Relaxed crystal structures

AuIn2S3Cl (R-3m), relaxed in r2SCAN+rVV10:
{"group": "R-3m", "cell": {"a": 7.7, "c": 18.714}, "sites": [["Au", "6c", 0, 0, 0.4193], ["In", "3a", 0, 0, 0], ["In", "9d", 0.5, 0, 0.5], ["S", "18h", 0.1526, 0.8474, 0.0896], ["Cl", "6c", 0, 0, 0.2518]]}

In2W3Mo3S6 (P-6), relaxed in r2SCAN+rVV10:
{"group": "P-6", "cell": {"a": 8.565, "c": 4.427}, "sites": [["In", "1c", "1/3", "2/3", 0], ["In", "1f", "2/3", "1/3", 0.5], ["Mo", "3j", 0.039, 0.1958, 0], ["S", "3j", 0.3676, 0.2918, 0], ["W", "3k", 0.9617, 0.8063, 0.5], ["S", "3k", 0.6307, 0.7074, 0.5]]}

InMo3SeS2 (Pm), relaxed in r2SCAN+rVV10:
{"group": "Pm", "cell": {"a": 8.682, "b": 4.446, "c": 8.653, "beta": 119.9}, "sites": [["In", "1a", 0.6667, 0, 0.3333], ["In", "1b", 0.35, 0.5, 0.6865], ["Mo", "1a", 0.2079, 0, 0.0546], ["Mo", "1a", 0.8634, 0, 0.827], ["Mo", "1a", 0.9797, 0, 0.1717], ["Mo", "1b", 0.8242, 0.5, 0.981], ["Mo", "1b", 0.1711, 0.5, 0.2092], ["Mo", "1b", 0.0533, 0.5, 0.8625], ["S", "1a", 0.3036, 0, 0.3791], ["S", "1a", 0.0905, 0, 0.7301], ["S", "1a", 0.656, 0, 0.9458], ["Se", "1b", 0.7103, 0.5, 0.6356], ["Se", "1b", 0.9408, 0.5, 0.325], ["S", "1b", 0.3759, 0.5, 0.0882]]}

In2CrMo5S6 (Pm), relaxed in r2SCAN+rVV10:
{"group": "Pm", "cell": {"a": 8.577, "b": 4.378, "c": 8.481, "beta": 120.1}, "sites": [["In", "1a", 0.6667, 0, 0.3333], ["In", "1b", 0.3463, 0.5, 0.6791], ["Cr", "1a", 0.1987, 0, 0.0494], ["Mo", "1a", 0.8607, 0, 0.8185], ["Mo", "1a", 0.9788, 0, 0.1706], ["Mo", "1b", 0.8188, 0.5, 0.975], ["Mo", "1b", 0.1717, 0.5, 0.2056], ["Mo", "1b", 0.0555, 0.5, 0.8602], ["S", "1a", 0.3083, 0, 0.3695], ["S", "1a", 0.0984, 0, 0.735], ["S", "1a", 0.6487, 0, 0.9385], ["S", "1b", 0.7236, 0.5, 0.6437], ["S", "1b", 0.943, 0.5, 0.31], ["S", "1b", 0.3787, 0.5, 0.0885]]}

KIn3CrMo11S12 (P1), relaxed in r2SCAN+rVV10:
{"group": "P1", "cell": {"a": 8.599, "b": 8.793, "c": 8.557, "alpha": 90.03, "beta": 120.08, "gamma": 89.98}, "sites": [["In", "1a", 0.657, 0, 0.325], ["In", "1a", 0.6652, 0.498, 0.3319], ["K", "1a", 0.3353, 0.2479, 0.6677], ["In", "1a", 0.3341, 0.7486, 0.6682], ["Cr", "1a", 0.1834, -0.0018, 0.0364], ["Mo", "1a", 0.8466, -0.0017, 0.809], ["Mo", "1a", 0.9652, -0.0016, 0.1573], ["S", "1a", 0.2949, 0.0013, 0.3559], ["S", "1a", 0.0807, 0.0009, 0.7219], ["S", "1a", 0.6366, 0.0014, 0.9293], ["Mo", "1a", 0.1979, 0.4985, 0.04], ["Mo", "1a", 0.8475, 0.4989, 0.808], ["Mo", "1a", 0.9673, 0.499, 0.1597], ["S", "1a", 0.2963, 0.499, 0.3679], ["S", "1a", 0.0759, 0.499, 0.7095], ["S", "1a", 0.6385, 0.4991, 0.9302], ["Mo", "1a", 0.8092, 0.2515, 0.9657], ["Mo", "1a", 0.1588, 0.2492, 0.1929], ["Mo", "1a", 0.0396, 0.2491, 0.8472], ["S", "1a", 0.7097, 0.25, 0.6358], ["S", "1a", 0.9317, 0.2497, 0.2965], ["S", "1a", 0.3646, 0.2383, 0.0734], ["Mo", "1a", 0.8075, 0.7503, 0.9643], ["Mo", "1a", 0.1586, 0.7528, 0.1942], ["Mo", "1a", 0.0407, 0.7528, 0.8475], ["S", "1a", 0.7103, 0.7486, 0.6355], ["S", "1a", 0.9306, 0.7492, 0.296], ["S", "1a", 0.365, 0.7609, 0.075]]}

BaIn3NbMo11S12 (Pm), relaxed in r2SCAN+rVV10:
{"group": "Pm", "cell": {"a": 8.569, "b": 8.883, "c": 8.599, "beta": 119.7}, "sites": [["Ba", "1a", 0.6695, 0, 0.337], ["In", "1b", 0.6671, 0.5, 0.3345], ["In", "2c", 0.3323, 0.2517, 0.664], ["Nb", "1a", 0.1948, 0, 0.0331], ["Mo", "1a", 0.8418, 0, 0.8101], ["Mo", "1a", 0.965, 0, 0.1578], ["S", "1a", 0.2947, 0, 0.3694], ["S", "1a", 0.0608, 0, 0.6949], ["S", "1a", 0.6338, 0, 0.9344], ["Mo", "1b", 0.1937, 0.5, 0.0365], ["Mo", "1b", 0.8441, 0.5, 0.8079], ["Mo", "1b", 0.9625, 0.5, 0.1559], ["S", "1b", 0.292, 0.5, 0.3636], ["S", "1b", 0.0747, 0.5, 0.7086], ["S", "1b", 0.6346, 0.5, 0.9281], ["Mo", "2c", 0.807, 0.2496, 0.9645], ["Mo", "2c", 0.1553, 0.2511, 0.1933], ["Mo", "2c", 0.0352, 0.2514, 0.8421], ["S", "2c", 0.7055, 0.2488, 0.6364], ["S", "2c", 0.9247, 0.2498, 0.292], ["S", "2c", 0.3654, 0.2537, 0.072]]}

In2W3Mo3Se3S3 (P-6), no spin, relaxed in r2SCAN+rVV10:
{"group": "P-6", "cell": {"a": 8.769, "c": 4.453}, "sites": [["In", "1c", "1/3", "2/3", 0], ["In", "1f", "2/3", "1/3", 0.5], ["Mo", "3j", 0.035, 0.1907, 0], ["Se", "3j", 0.378, 0.3072, 0], ["W", "3k", 0.9652, 0.8127, 0.5], ["S", "3k", 0.6412, 0.7116, 0.5]]}

RbIn3Mo12Se5S7 (Pm), relaxed in r2SCAN+rVV10:
{"group": "Pm", "cell": {"a": 8.839, "b": 8.888, "c": 8.78, "beta": 119.93}, "sites": [["Rb", "1a", 0.6643, 0, 0.3258], ["In", "1b", 0.6659, 0.5, 0.3352], ["In", "2c", 0.3413, 0.2452, 0.6758], ["Mo", "1a", 0.1868, 0, 0.0331], ["Mo", "1a", 0.8468, 0, 0.812], ["Mo", "1a", 0.9665, 0, 0.1539], ["Se", "1a", 0.302, 0, 0.376], ["Se", "1a", 0.073, 0, 0.696], ["S", "1a", 0.6465, 0, 0.9316], ["Mo", "1b", 0.187, 0.5, 0.0331], ["Mo", "1b", 0.8453, 0.5, 0.8113], ["Mo", "1b", 0.9659, 0.5, 0.1546], ["Se", "1b", 0.3046, 0.5, 0.3754], ["Se", "1b", 0.0681, 0.5, 0.6923], ["Se", "1b", 0.6265, 0.5, 0.9322], ["Mo", "2c", 0.8131, 0.2488, 0.9659], ["Mo", "2c", 0.1517, 0.2503, 0.1867], ["Mo", "2c", 0.0331, 0.2505, 0.8462], ["S", "2c", 0.7127, 0.2497, 0.6453], ["S", "2c", 0.9337, 0.2501, 0.2879], ["S", "2c", 0.3515, 0.2499, 0.0644]]}

RbIn3Mo12Te5S7 (Pm), relaxed in r2SCAN+rVV10:
{"group": "Pm", "cell": {"a": 9.186, "b": 8.949, "c": 9.035, "beta": 119.43}, "sites": [["Rb", "1a", 0.6587, 0, 0.3089], ["In", "1b", 0.6673, 0.5, 0.3535], ["In", "2c", 0.3591, 0.2381, 0.6976], ["Mo", "1a", 0.1795, 0, 0.0291], ["Mo", "1a", 0.8517, 0, 0.8176], ["Mo", "1a", 0.9688, 0, 0.1508], ["Te", "1a", 0.3145, 0, 0.3889], ["Te", "1a", 0.0703, 0, 0.6774], ["S", "1a", 0.6615, 0, 0.938], ["Mo", "1b", 0.18, 0.5, 0.03], ["Mo", "1b", 0.8507, 0.5, 0.8196], ["Mo", "1b", 0.9684, 0.5, 0.1527], ["Te", "1b", 0.3181, 0.5, 0.3907], ["Te", "1b", 0.068, 0.5, 0.6744], ["Te", "1b", 0.6185, 0.5, 0.9441], ["Mo", "2c", 0.8213, 0.2471, 0.9693], ["Mo", "2c", 0.145, 0.2505, 0.1793], ["Mo", "2c", 0.0306, 0.2507, 0.8501], ["S", "2c", 0.7239, 0.2503, 0.6588], ["S", "2c", 0.9362, 0.2491, 0.279], ["S", "2c", 0.3351, 0.2491, 0.057]]}

Rb2In6WMo23Se10S14 (Pm), relaxed in r2SCAN+rVV10:
{"group": "Pm", "cell": {"a": 8.838, "b": 17.775, "c": 8.786, "beta": 119.92}, "sites": [["Rb", "1a", 0.6644, 0, 0.3249], ["Rb", "1b", 0.6644, 0.5, 0.326], ["In", "2c", 0.6662, 0.2505, 0.3331], ["In", "2c", 0.3408, 0.1232, 0.675], ["In", "2c", 0.3412, 0.3775, 0.6757], ["Mo", "1a", 0.1883, 0, 0.034], ["W", "1a", 0.8491, 0, 0.8148], ["Mo", "1a", 0.9673, 0, 0.1553], ["Se", "1a", 0.303, 0, 0.3768], ["Se", "1a", 0.0728, 0, 0.6956], ["S", "1a", 0.6458, 0, 0.9306], ["Mo", "1b", 0.1868, 0.5, 0.033], ["Mo", "1b", 0.8467, 0.5, 0.812], ["Mo", "1b", 0.9664, 0.5, 0.1537], ["Se", "1b", 0.302, 0.5, 0.3758], ["Se", "1b", 0.073, 0.5, 0.6961], ["S", "1b", 0.6465, 0.5, 0.9315], ["Mo", "2c", 0.1871, 0.2501, 0.0332], ["Mo", "2c", 0.8453, 0.2498, 0.8114], ["Mo", "2c", 0.9661, 0.2501, 0.1547], ["Se", "2c", 0.305, 0.2501, 0.3754], ["Se", "2c", 0.0677, 0.2501, 0.6922], ["Se", "2c", 0.6264, 0.2501, 0.9319], ["Mo", "2c", 0.8137, 0.1245, 0.9672], ["Mo", "2c", 0.1524, 0.1251, 0.1873], ["Mo", "2c", 0.0343, 0.1253, 0.8471], ["S", "2c", 0.7132, 0.1229, 0.6464], ["S", "2c", 0.9348, 0.1253, 0.289], ["S", "2c", 0.3526, 0.1253, 0.0655], ["Mo", "2c", 0.8131, 0.3755, 0.9658], ["Mo", "2c", 0.1517, 0.3749, 0.1865], ["Mo", "2c", 0.033, 0.3747, 0.8462], ["S", "2c", 0.7128, 0.3751, 0.6455], ["S", "2c", 0.9336, 0.375, 0.2876], ["S", "2c", 0.3516, 0.3751, 0.0643]]}

InAlSiS4 (I222), relaxed in PBEsol:
{"group": "I222", "cell": {"a": 7.711, "b": 7.681, "c": 5.744}, "sites": [["In", "2a", 0, 0, 0], ["Al", "2d", 0, 0.5, 0], ["Si", "2b", 0.5, 0, 0], ["S", "8k", 0.1531, 0.3461, 0.2659]]}

In3Al3SiS8 (P222), relaxed in PBEsol:
{"group": "P222", "cell": {"a": 7.737, "b": 7.648, "c": 5.866}, "sites": [["In", "1a", 0, 0, 0], ["In", "1d", 0, 0, 0.5], ["In", "1h", 0.5, 0.5, 0.5], ["Al", "1c", 0, 0.5, 0], ["Al", "1g", 0, 0.5, 0.5], ["Si", "1b", 0.5, 0, 0], ["Al", "1f", 0.5, 0, 0.5], ["S", "4u", 0.1586, 0.3401, 0.2515], ["S", "4u", 0.6508, 0.846, 0.7653]]}

In3Al3SiS8 (P222), relaxed in PBEsol:
{"group": "P222", "cell": {"a": 7.74, "b": 7.724, "c": 5.782}, "sites": [["In", "2q", 0, 0, 0.25], ["In", "1h", 0.5, 0.5, 0.5], ["Al", "1c", 0, 0.5, 0], ["Al", "1g", 0, 0.5, 0.5], ["Si", "1b", 0.5, 0, 0], ["Al", "1f", 0.5, 0, 0.5], ["S", "4u", 0.1597, 0.3415, 0.2512], ["S", "4u", 0.6507, 0.8459, 0.765]]}

In3Al3SiS8 (P222), relaxed in r2SCAN+rVV10:
{"group": "P222", "cell": {"a": 7.806, "b": 7.784, "c": 5.777}, "sites": [["In", "2q", 0, 0, 0.2499], ["In", "1h", 0.5, 0.5, 0.5], ["Al", "1c", 0, 0.5, 0], ["Al", "1g", 0, 0.5, 0.5], ["Si", "1b", 0.5, 0, 0], ["Al", "1f", 0.5, 0, 0.5], ["S", "4u", 0.1569, 0.3428, 0.2511], ["S", "4u", 0.6492, 0.8484, 0.7649]]}

In3Al3SiS8 (P222), no spin, relaxed in r2SCAN+rVV10:
{"group": "P222", "cell": {"a": 7.805, "b": 7.784, "c": 5.777}, "sites": [["In", "2q", 0, 0, 0.2499], ["In", "1h", 0.5, 0.5, 0.5], ["Al", "1c", 0, 0.5, 0], ["Al", "1g", 0, 0.5, 0.5], ["Si", "1b", 0.5, 0, 0], ["Al", "1f", 0.5, 0, 0.5], ["S", "4u", 0.1569, 0.3428, 0.2511], ["S", "4u", 0.6492, 0.8484, 0.7649]]}

In3Al3SiS8 (C2), relaxed in r2SCAN+rVV10:
{"group": "C2", "cell": {"a": 9.778, "b": 7.846, "c": 11.629, "beta": 126.62}, "sites": [["Si", "2a", 0, 0, 0], ["Al", "2b", 0, -0.0082, 0.5], ["Al", "4c", -0.0004, 0.0017, 0.2492], ["In", "2b", 0, 0.4669, 0.5], ["In", "4c", 0.0152, 0.5179, 0.2285], ["S", "4c", 0.8511, 0.1516, 0.8098], ["S", "4c", 0.1494, 0.8509, 0.9584], ["S", "4c", 0.1553, 0.1515, 0.7017], ["S", "4c", 0.8456, 0.8416, 0.551]]}

In3Al3SiS8 (P-1), relaxed in r2SCAN+rVV10:
{"group": "P-1", "cell": {"a": 7.065, "b": 7.177, "c": 15.45, "alpha": 99.94, "beta": 100.94, "gamma": 89.78}, "sites": [["Si", "2i", 0.063, 0.7504, 0.8399], ["Al", "2i", 0.558, 0.7494, 0.8361], ["Al", "2i", 0.7506, 0.9328, 0.6662], ["Al", "2i", 0.75, 0.4434, 0.6658], ["S", "2i", 0.8559, 0.7842, 0.9259], ["S", "2i", 0.3377, 0.7828, 0.9263], ["S", "2i", 0.6973, 0.6545, 0.5729], ["S", "2i", 0.7333, 0.1558, 0.5806], ["S", "2i", 0.0399, 0.9704, 0.7609], ["S", "2i", 0.0399, 0.4741, 0.7594], ["S", "2i", 0.5232, 0.9773, 0.7512], ["S", "2i", 0.5193, 0.4628, 0.7484], ["In", "2i", 0.8234, 0.263, 0.8892], ["In", "2i", 0.2822, 0.6671, 0.6037], ["In", "2i", 0.2353, 0.1716, 0.6286]]}

In3Al3SiS8 (P4222), relaxed in r2SCAN+rVV10:
{"group": "P4_222", "cell": {"a": 7.803, "c": 11.578}, "sites": [["In", "4g", 0, 0, 0.1249], ["In", "2f", 0.5, 0.5, 0.25], ["Al", "2c", 0, 0.5, 0], ["Al", "4i", 0, 0.5, 0.2494], ["Si", "2d", 0, 0.5, 0.5], ["S", "8p", 0.1555, 0.344, 0.1264], ["S", "8p", 0.1517, 0.6498, 0.3836]]}

In3Al3SiS8 (C2), relaxed in r2SCAN+rVV10:
{"group": "C2", "cell": {"a": 11.572, "b": 15.681, "c": 7.82, "beta": 90.11}, "sites": [["In", "2a", 0, 0, 0], ["In", "2a", 0, 0.4828, 0], ["In", "4c", 0.1245, 0.7324, 0.4932], ["In", "4c", 0.1245, 0.2469, 0.506], ["Al", "2a", 0, 0.2435, 0], ["Al", "2b", 0, 0.4892, 0.5], ["Al", "4c", 0.2493, 0.2406, 0.0002], ["Al", "4c", 0.2491, 0.99, 0.5021], ["Si", "2a", 0, 0.738, 0], ["Si", "2b", 0, 0.9905, 0.5], ["S", "4c", 0.1156, 0.8136, 0.1504], ["S", "4c", 0.1158, 0.9159, 0.6514], ["S", "4c", 0.117, 0.0655, 0.3503], ["S", "4c", 0.1181, 0.6634, 0.8515], ["S", "4c", 0.1243, 0.1648, 0.8438], ["S", "4c", 0.1255, 0.5673, 0.3445], ["S", "4c", 0.1282, 0.3199, 0.1563], ["S", "4c", 0.128, 0.412, 0.6554]]}
